Relaxed surfaces of Al3SiNi4 (R-3m)

Miller indices refer to the conventional cell with roughly a = 4.0 Å, c = 19.7 Å. A slab's termination, or an adsorbate's site, needn't be the most stable one. Unless it was free, the lattice is the bulk crystal's, which may come from another functional.

A (11-20) slab (15 Al, 20 Ni and 5 Si atoms), relaxed in RPBE:
40
Lattice="7.0825 0 0 -2.3633 6.6805 0 0 0 22.1624" pbc="T T F"
Al 0 0 6.903
Al 4.759 1.657 6.868
Al -0.04 5.024 6.868
Ni 0.088 2.531 7.017
Si 2.36 3.34 7.037
Ni 4.631 4.15 7.017
Ni 2.398 0.879 7.127
Ni 2.321 5.802 7.127
Si 3.541 0 9.01
Ni 5.838 0.803 9.046
Al 1.134 1.679 9.034
Al -1.182 3.34 8.974
Al 3.585 5.002 9.034
Ni -1.118 5.878 9.046
Ni 3.508 2.469 9.094
Ni 1.212 4.212 9.094
Al 0 0 11.081
Ni 2.421 0.859 11.081
Al 4.779 1.668 11.081
Ni 0.069 2.55 11.081
Si 2.36 3.34 11.081
Ni 4.65 4.13 11.081
Al -0.06 5.013 11.081
Ni 2.298 5.821 11.081
Ni 5.838 0.803 13.117
Al 1.134 1.679 13.129
Ni 3.508 2.469 13.068
Ni 1.212 4.212 13.068
Al 3.585 5.002 13.129
Ni -1.118 5.878 13.117
Si 3.541 0 13.152
Al -1.182 3.34 13.189
Ni 2.398 0.879 15.035
Ni 2.321 5.802 15.035
Ni 0.088 2.531 15.145
Si 2.36 3.34 15.125
Ni 4.631 4.15 15.145
Al 0 0 15.259
Al 4.759 1.657 15.294
Al -0.04 5.024 15.294

A (11-20) slab with Cl added as an adsorbate (15 Al, 1 Cl, 20 Ni and 5 Si atoms), relaxed in RPBE with the first 24 atoms held:
41
Lattice="7.0825 0 0 -2.3633 6.6805 0 0 0 22.1624" pbc="T T F"
Al 4.759 1.657 5.618
Al -0.04 5.024 5.618
Al 0 0 5.653
Ni 0.088 2.531 5.767
Si 2.36 3.34 5.787
Ni 4.631 4.15 5.767
Ni 2.398 0.879 5.877
Ni 2.321 5.802 5.877
Al -1.182 3.34 7.724
Si 3.541 0 7.76
Ni 5.838 0.803 7.796
Al 1.134 1.679 7.784
Ni 3.508 2.469 7.844
Ni 1.212 4.212 7.844
Al 3.585 5.002 7.784
Ni -1.118 5.878 7.796
Al 0 0 9.831
Ni 2.421 0.859 9.831
Al 4.779 1.668 9.831
Ni 0.069 2.55 9.831
Si 2.36 3.34 9.831
Ni 4.65 4.13 9.831
Al -0.06 5.013 9.831
Ni 2.298 5.821 9.831
Ni 3.515 2.459 11.777
Ni 1.204 4.221 11.777
Si 3.541 0 11.863
Ni 5.88 0.793 11.943
Al 1.143 1.686 11.876
Al -1.182 3.34 11.908
Al 3.576 4.995 11.876
Ni -1.16 5.887 11.943
Ni 2.42 0.865 13.738
Ni 2.299 5.815 13.738
Ni 0.062 2.542 13.846
Ni 4.657 4.139 13.846
Si 2.36 3.34 13.862
Al 4.724 1.68 14.035
Al -0.005 5.001 14.035
Al 0 0 14.267
Cl 0 0 16.461

A (11-20) slab with Cl added as an adsorbate (15 Al, 1 Cl, 20 Ni and 5 Si atoms), relaxed in RPBE with the first 24 atoms held:
41
Lattice="7.0825 0 0 -2.3633 6.6805 0 0 0 22.1624" pbc="T T F"
Al 4.759 1.657 5.618
Al -0.04 5.024 5.618
Al 0 0 5.653
Ni 0.088 2.531 5.767
Si 2.36 3.34 5.787
Ni 4.631 4.15 5.767
Ni 2.398 0.879 5.877
Ni 2.321 5.802 5.877
Al -1.182 3.34 7.724
Si 3.541 0 7.76
Ni 5.838 0.803 7.796
Al 1.134 1.679 7.784
Ni 3.508 2.469 7.844
Ni 1.212 4.212 7.844
Al 3.585 5.002 7.784
Ni -1.118 5.878 7.796
Al 0 0 9.831
Ni 2.421 0.859 9.831
Al 4.779 1.668 9.831
Ni 0.069 2.55 9.831
Si 2.36 3.34 9.831
Ni 4.65 4.13 9.831
Al -0.06 5.013 9.831
Ni 2.298 5.821 9.831
Ni 5.848 0.805 11.837
Al 1.137 1.66 11.849
Ni 3.486 2.491 11.782
Al 3.586 5.015 11.848
Si 3.549 0.022 11.893
Al 5.897 3.336 11.945
Ni 1.196 4.214 11.854
Ni -1.078 5.838 11.991
Ni 2.316 5.812 13.736
Ni 2.394 0.89 13.751
Ni 0.116 2.511 13.842
Ni 4.59 4.179 13.845
Si 2.37 3.333 13.88
Al 7.047 0.027 14.01
Al 4.751 1.677 14.022
Al -0.028 5.023 14.35
Cl -0.175 4.977 16.526

A (11-20) slab with OH added as an adsorbate (15 Al, 1 H, 20 Ni, 1 O and 5 Si atoms), relaxed in RPBE with the first 24 atoms held:
42
Lattice="7.0825 0 0 -2.3633 6.6805 0 0 0 22.1624" pbc="T T F"
Al 4.759 1.657 5.618
Al -0.04 5.024 5.618
Al 0 0 5.653
Ni 0.088 2.531 5.767
Si 2.36 3.34 5.787
Ni 4.631 4.15 5.767
Ni 2.398 0.879 5.877
Ni 2.321 5.802 5.877
Al -1.182 3.34 7.724
Si 3.541 0 7.76
Ni 5.838 0.803 7.796
Al 1.134 1.679 7.784
Ni 3.508 2.469 7.844
Ni 1.212 4.212 7.844
Al 3.585 5.002 7.784
Ni -1.118 5.878 7.796
Al 0 0 9.831
Ni 2.421 0.859 9.831
Al 4.779 1.668 9.831
Ni 0.069 2.55 9.831
Si 2.36 3.34 9.831
Ni 4.65 4.13 9.831
Al -0.06 5.013 9.831
Ni 2.298 5.821 9.831
Ni 3.507 2.48 11.768
Ni 1.203 4.22 11.804
Si 3.563 0.001 11.872
Ni 5.868 0.8 11.864
Al 1.13 1.681 11.866
Al -1.178 3.342 11.931
Al 3.581 5.019 11.858
Ni -1.111 5.873 12.01
Ni 2.473 0.946 13.687
Ni 4.522 4.038 13.8
Ni 2.315 5.804 13.769
Ni 0.079 2.531 13.88
Si 2.288 3.364 13.898
Al 4.815 1.615 14.074
Al -0.05 5.028 14.195
Al -2.34 6.663 14.152
O -1.235 5.808 15.546
H -1.67 5.22 16.192

A (11-20) slab with OH added as an adsorbate (15 Al, 1 H, 20 Ni, 1 O and 5 Si atoms), relaxed in RPBE with the first 24 atoms held:
42
Lattice="7.0825 0 0 -2.3633 6.6805 0 0 0 22.1624" pbc="T T F"
Al 4.759 1.657 5.618
Al -0.04 5.024 5.618
Al 0 0 5.653
Ni 0.088 2.531 5.767
Si 2.36 3.34 5.787
Ni 4.631 4.15 5.767
Ni 2.398 0.879 5.877
Ni 2.321 5.802 5.877
Al -1.182 3.34 7.724
Si 3.541 0 7.76
Ni 5.838 0.803 7.796
Al 1.134 1.679 7.784
Ni 3.508 2.469 7.844
Ni 1.212 4.212 7.844
Al 3.585 5.002 7.784
Ni -1.118 5.878 7.796
Al 0 0 9.831
Ni 2.421 0.859 9.831
Al 4.779 1.668 9.831
Ni 0.069 2.55 9.831
Si 2.36 3.34 9.831
Ni 4.65 4.13 9.831
Al -0.06 5.013 9.831
Ni 2.298 5.821 9.831
Ni 1.228 4.193 11.772
Al 3.606 5.004 11.818
Si 3.532 0.002 11.916
Ni 5.807 0.821 11.942
Al 1.145 1.673 11.886
Ni 3.541 2.442 11.919
Al -1.165 3.349 11.914
Ni -1.11 5.902 11.882
Ni 2.387 5.742 13.691
Ni 2.37 0.869 13.848
Si 2.319 3.4 13.84
Ni 4.635 4.174 13.835
Ni 0.09 2.536 13.879
Al 0.019 0 14.017
Al -0.034 4.989 13.992
Al 4.843 1.738 14.204
O 3.783 1.26 15.592
H 4.01 0.429 16.042
